Relaxed point defects in MoAs2 (C2/m)

Each is one defect in a periodic cell, named by the atoms that it adds and removes. Nearby atoms may have rearranged, and its site needn't be the most stable one. Unless it was free, the lattice is the bulk crystal's, which may come from another functional.

One interstitial H atom (As24HMo12), relaxed in r2SCAN with the lattice free:
37
Lattice="0 -9.9938 0 -8.3379 -14.9907 6.8039 7.6135 29.9814 -13.5855" pbc="T T T"
As 4.547 13.325 -10.421
As 4.547 16.648 -10.421
As 4.55 19.983 -10.402
Mo 3.207 9.99 -8.175
Mo 3.213 13.344 -8.207
Mo 3.213 16.63 -8.207
H 2.527 14.987 -7.643
As 0.579 6.672 -7.484
As 0.582 9.99 -7.506
As 0.579 13.307 -7.484
As 2.558 8.325 -6.096
As 2.558 11.655 -6.096
As 2.547 4.993 -5.769
Mo -0.039 4.993 -5.395
Mo -0.067 8.328 -5.41
Mo -0.067 11.652 -5.41
As 0.725 -0.004 -3.602
As 0.729 3.308 -3.598
As 0.729 6.678 -3.598
As -1.398 -1.668 -3.18
As -1.398 1.66 -3.18
As -1.392 4.993 -3.176
Mo -0.592 -6.668 -1.374
Mo -0.592 -3.334 -1.374
Mo -0.613 -0.004 -1.357
As -3.227 -6.672 -0.705
As -3.227 -3.33 -0.705
As -3.214 -0.004 -0.716
As -1.242 -8.326 0.695
As -1.243 -5.001 0.704
As -1.242 -1.676 0.695
Mo -3.89 -11.663 1.376
Mo -3.89 -8.333 1.376
Mo -3.868 -5.001 1.354
As -5.203 -14.995 3.545
As -5.199 -11.67 3.622
As -5.199 -8.326 3.622
